Relaxed structures from a DFT study of SnCl4 adsorbed on bare Co(0001)

They can include metastable forms and reference structures, such as a clean host or a free molecule. Learned potentials proposed many of the starting structures, and made any amorphous part.

A slab (4 Cl, 64 Co and 1 Sn atoms, net moment 115.4 μB), relaxed in r2SCAN+rVV10 with the first 32 atoms held:
69
Lattice="9.8533 0 0 -4.9267 8.5332 0 0 0 27" pbc="T T F"
Co 0 1.422 5
Co 2.463 1.422 5
Co 4.927 1.422 5
Co 7.39 1.422 5
Co -1.232 3.555 5
Co 1.232 3.555 5
Co 3.695 3.555 5
Co 6.158 3.555 5
Co -2.463 5.689 5
Co 0 5.689 5
Co 2.463 5.689 5
Co 4.927 5.689 5
Co -3.695 7.822 5
Co -1.232 7.822 5
Co 1.232 7.822 5
Co 3.695 7.822 5
Co 1.232 0.711 7.001
Co 3.695 0.711 7.001
Co 6.158 0.711 7.001
Co 8.622 0.711 7.001
Co 0 2.844 7.001
Co 2.463 2.844 7.001
Co 4.927 2.844 7.001
Co 7.39 2.844 7.001
Co -1.232 4.978 7.001
Co 1.232 4.978 7.001
Co 3.695 4.978 7.001
Co 6.158 4.978 7.001
Co -2.463 7.111 7.001
Co 0 7.111 7.001
Co 2.463 7.111 7.001
Co 4.927 7.111 7.001
Co 3.64 3.584 9.049
Co 6.142 3.587 9.039
Co -0.044 5.707 9.037
Co -3.74 7.846 9.04
Co -0.041 1.438 9.054
Co 2.441 1.443 9.092
Co 4.9 1.413 9.054
Co 7.349 1.456 9.084
Co -1.255 3.576 9.09
Co 1.197 3.557 9.062
Co -2.497 5.701 9.069
Co 2.44 5.712 9.06
Co 4.892 5.698 9.082
Co 1.21 7.836 9.069
Co 3.662 7.838 9.075
Co -1.273 7.862 9.056
Co 4.893 2.861 10.894
Co 1.218 5.004 10.932
Co -2.468 7.121 10.936
Co -0.053 7.113 10.945
Co 1.173 0.711 10.989
Co 8.587 0.71 10.997
Co -0.025 2.849 11.007
Co 2.437 2.894 11.05
Co 7.321 2.88 11.043
Co -1.246 5.032 11.042
Co 6.132 4.987 11.039
Co 2.403 7.118 11.012
Co 4.933 7.153 10.998
Co 3.696 0.719 11.106
Co 6.134 0.714 11.073
Co 3.643 4.97 11.06
Cl 2.252 1.414 12.907
Cl -1.176 3.585 12.896
Cl 4.932 5.814 12.895
Cl 2.544 8.45 12.931
Sn 5.49 2.3 13.219

A slab (4 Cl, 64 Co and 1 Sn atoms, net moment 115.6 μB), relaxed in r2SCAN+rVV10 with the first 32 atoms held:
69
Lattice="9.8533 0 0 -4.9267 8.5332 0 0 0 27" pbc="T T F"
Co 0 1.422 5
Co 2.463 1.422 5
Co 4.927 1.422 5
Co 7.39 1.422 5
Co -1.232 3.555 5
Co 1.232 3.555 5
Co 3.695 3.555 5
Co 6.158 3.555 5
Co -2.463 5.689 5
Co 0 5.689 5
Co 2.463 5.689 5
Co 4.927 5.689 5
Co -3.695 7.822 5
Co -1.232 7.822 5
Co 1.232 7.822 5
Co 3.695 7.822 5
Co 1.232 0.711 7.001
Co 3.695 0.711 7.001
Co 6.158 0.711 7.001
Co 8.622 0.711 7.001
Co 0 2.844 7.001
Co 2.463 2.844 7.001
Co 4.927 2.844 7.001
Co 7.39 2.844 7.001
Co -1.232 4.978 7.001
Co 1.232 4.978 7.001
Co 3.695 4.978 7.001
Co 6.158 4.978 7.001
Co -2.463 7.111 7.001
Co 0 7.111 7.001
Co 2.463 7.111 7.001
Co 4.927 7.111 7.001
Co 3.692 3.579 9.045
Co -2.469 5.71 9.04
Co -0.004 1.445 9.053
Co 2.446 1.426 9.06
Co 4.9 1.436 9.085
Co 7.355 1.446 9.069
Co -1.252 3.566 9.082
Co 1.204 3.575 9.058
Co 6.149 3.564 9.061
Co -0.013 5.698 9.053
Co 2.44 5.699 9.087
Co 4.906 5.714 9.061
Co -3.717 7.837 9.083
Co -1.252 7.841 9.052
Co 1.232 7.848 9.066
Co 3.68 7.818 9.069
Co 8.612 0.725 10.933
Co 2.441 2.85 10.924
Co 6.138 4.985 10.925
Co -0.012 7.123 10.931
Co 3.671 0.723 11.007
Co 1.204 0.755 11.043
Co 0.012 2.828 11.043
Co 4.913 2.896 11.016
Co 7.377 2.857 11.046
Co -1.242 5.034 11.008
Co 1.215 4.981 11.007
Co 3.716 4.971 11.021
Co -2.434 7.102 11.009
Co 4.916 7.122 11.049
Co 6.163 0.713 11.085
Co 2.452 7.147 11.082
Cl 4.767 1.543 12.912
Cl -1.217 3.683 12.889
Cl 2.468 5.516 12.912
Cl -3.588 7.788 12.89
Sn 7.703 0.201 13.231

A slab (4 Cl, 64 Co and 1 Sn atoms, net moment 116.1 μB), relaxed in r2SCAN+rVV10 with the first 32 atoms held:
69
Lattice="9.8533 0 0 -4.9267 8.5332 0 0 0 27" pbc="T T F"
Co 0 1.422 5
Co 2.463 1.422 5
Co 4.927 1.422 5
Co 7.39 1.422 5
Co -1.232 3.555 5
Co 1.232 3.555 5
Co 3.695 3.555 5
Co 6.158 3.555 5
Co -2.463 5.689 5
Co 0 5.689 5
Co 2.463 5.689 5
Co 4.927 5.689 5
Co -3.695 7.822 5
Co -1.232 7.822 5
Co 1.232 7.822 5
Co 3.695 7.822 5
Co 1.232 0.711 7.001
Co 3.695 0.711 7.001
Co 6.158 0.711 7.001
Co 8.622 0.711 7.001
Co 0 2.844 7.001
Co 2.463 2.844 7.001
Co 4.927 2.844 7.001
Co 7.39 2.844 7.001
Co -1.232 4.978 7.001
Co 1.232 4.978 7.001
Co 3.695 4.978 7.001
Co 6.158 4.978 7.001
Co -2.463 7.111 7.001
Co 0 7.111 7.001
Co 2.463 7.111 7.001
Co 4.927 7.111 7.001
Co 3.659 3.569 9.05
Co 6.127 3.568 9.048
Co -2.49 5.709 9.048
Co 4.891 5.709 9.017
Co -0.033 1.433 9.056
Co 2.431 1.441 9.092
Co 4.891 1.434 9.095
Co 7.357 1.442 9.089
Co -1.272 3.579 9.052
Co 1.206 3.579 9.056
Co -0.034 5.707 9.09
Co 2.421 5.709 9.054
Co -3.725 7.846 9.05
Co -1.26 7.847 9.095
Co 1.197 7.842 9.094
Co 3.656 7.849 9.054
Co -0.029 2.861 10.925
Co 3.679 5.001 10.945
Co 6.115 5.002 10.942
Co 4.898 7.113 10.945
Co 1.17 0.703 11.021
Co 8.629 0.704 11.027
Co 2.439 2.902 11.02
Co 4.899 2.893 10.968
Co 7.355 2.905 11.021
Co -1.302 4.978 11.021
Co 1.241 4.975 11.027
Co -2.519 7.11 10.968
Co 2.469 7.108 10.976
Co 3.658 0.733 11.11
Co 6.141 0.733 11.089
Co -0.028 7.115 11.091
Cl 2.152 1.602 12.927
Cl 7.689 1.643 12.932
Cl -0.042 5.314 12.933
Sn 0.011 8.529 13.184
Cl 4.774 0.118 15.505

A slab (4 Cl, 64 Co and 1 Sn atoms, net moment 103.5 μB), relaxed in rev-vdW-DF2 with the first 32 atoms held:
69
Lattice="9.8918 0 0 -4.9459 8.5665 0 0 0 27.1053" pbc="T T F"
Co 0 1.428 5.019
Co 2.473 1.428 5.019
Co 4.946 1.428 5.019
Co 7.419 1.428 5.019
Co -1.237 3.569 5.019
Co 1.237 3.569 5.019
Co 3.709 3.569 5.019
Co 6.182 3.569 5.019
Co -2.473 5.711 5.019
Co 0 5.711 5.019
Co 2.473 5.711 5.019
Co 4.946 5.711 5.019
Co -3.709 7.853 5.019
Co -1.237 7.853 5.019
Co 1.237 7.853 5.019
Co 3.709 7.853 5.019
Co 1.237 0.714 7.028
Co 3.709 0.714 7.028
Co 6.182 0.714 7.028
Co 8.656 0.714 7.028
Co 0 2.855 7.028
Co 2.473 2.855 7.028
Co 4.946 2.855 7.028
Co 7.419 2.855 7.028
Co -1.237 4.997 7.028
Co 1.237 4.997 7.028
Co 3.709 4.997 7.028
Co 6.182 4.997 7.028
Co -2.473 7.139 7.028
Co 0 7.139 7.028
Co 2.473 7.139 7.028
Co 4.946 7.139 7.028
Co 4.957 1.44 9.037
Co -2.468 5.695 9.041
Co 0.003 1.425 9.078
Co 2.459 1.418 9.052
Co 7.429 1.424 9.058
Co -1.231 3.567 9.072
Co 1.238 3.573 9.053
Co 3.721 3.571 9.066
Co 6.184 3.564 9.076
Co 0.002 5.713 9.077
Co 2.477 5.707 9.074
Co 4.954 5.712 9.078
Co -1.222 7.848 9.064
Co 1.236 7.841 9.071
Co -3.719 7.862 9.057
Co 3.707 7.852 9.075
Co 6.17 0.693 10.968
Co 8.638 0.725 11.022
Co 3.738 0.755 10.961
Co 7.419 2.845 11.015
Co 0.015 2.852 11.01
Co 2.495 2.852 10.97
Co -1.237 5.008 11.018
Co 1.24 4.969 11.015
Co 3.692 4.988 11.025
Co 6.215 5.012 11.024
Co -2.508 7.121 10.958
Co 4.965 7.121 11.032
Co 2.474 7.162 11.028
Co 1.276 0.695 11.09
Co 4.926 2.833 11.056
Co -0.017 7.161 11.087
Cl -0.07 1.482 12.897
Cl 6.22 3.567 12.874
Cl 0.04 5.575 12.907
Cl 3.693 6.423 12.874
Sn -1.97 8.336 13.162

A slab (4 Cl, 64 Co and 1 Sn atoms, net moment 105.6 μB), relaxed in vdW-DF2 with the first 32 atoms held:
69
Lattice="10.2031 0 0 -5.1016 8.8362 0 0 0 27.9585" pbc="T T F"
Co 0 1.472 5.178
Co 2.55 1.472 5.178
Co 5.102 1.472 5.178
Co 7.652 1.472 5.178
Co -1.276 3.681 5.178
Co 1.276 3.681 5.178
Co 3.826 3.681 5.178
Co 6.377 3.681 5.178
Co -2.55 5.891 5.178
Co 0 5.891 5.178
Co 2.55 5.891 5.178
Co 5.102 5.891 5.178
Co -3.826 8.1 5.178
Co -1.276 8.1 5.178
Co 1.276 8.1 5.178
Co 3.826 8.1 5.178
Co 1.276 0.736 7.249
Co 3.826 0.736 7.249
Co 6.377 0.736 7.249
Co 8.928 0.736 7.249
Co 0 2.945 7.249
Co 2.55 2.945 7.249
Co 5.102 2.945 7.249
Co 7.652 2.945 7.249
Co -1.276 5.155 7.249
Co 1.276 5.155 7.249
Co 3.826 5.155 7.249
Co 6.377 5.155 7.249
Co -2.55 7.363 7.249
Co 0 7.363 7.249
Co 2.55 7.363 7.249
Co 5.102 7.363 7.249
Co 2.543 1.453 9.339
Co 5.115 1.482 9.325
Co 7.671 1.466 9.344
Co 1.282 3.685 9.338
Co -2.538 5.87 9.332
Co -3.83 8.106 9.346
Co 0.009 1.467 9.37
Co -1.264 3.676 9.368
Co 3.849 3.682 9.353
Co 6.385 3.67 9.368
Co 0.01 5.888 9.366
Co 2.561 5.881 9.368
Co 5.118 5.885 9.37
Co -1.255 8.092 9.356
Co 1.282 8.079 9.354
Co 3.829 8.096 9.365
Co 6.37 0.706 11.298
Co 3.862 0.771 11.335
Co 2.584 2.937 11.298
Co -2.581 7.349 11.316
Co 1.332 0.707 11.44
Co 8.908 0.75 11.365
Co 0.023 2.937 11.353
Co 5.076 2.912 11.409
Co 7.657 2.928 11.361
Co 1.286 5.11 11.363
Co 3.807 5.139 11.373
Co -1.269 5.165 11.361
Co 6.426 5.175 11.368
Co 5.131 7.337 11.373
Co -0.002 7.392 11.422
Co 2.562 7.393 11.375
Cl 6.42 3.666 13.324
Cl 3.813 6.626 13.322
Cl -0.076 1.54 13.359
Cl 0.046 5.72 13.368
Sn -2.036 8.581 13.608

The free adsorbate (4 Cl and 1 Sn atoms), relaxed in rev-vdW-DF2:
5
pbc="F F F"
Sn -0.002 0 -0.001
Cl -1.536 -1.023 -1.402
Cl 2.083 0.007 -1.01
Cl -0.663 2.181 0.415
Cl 0.118 -1.165 1.998

The free adsorbate (4 Cl and 1 Sn atoms), relaxed in vdW-DF2:
5
pbc="F F F"
Sn -0.001 0.001 0.003
Cl -1.562 -1.041 -1.428
Cl 2.12 0.007 -1.032
Cl -0.676 2.223 0.42
Cl 0.12 -1.19 2.037
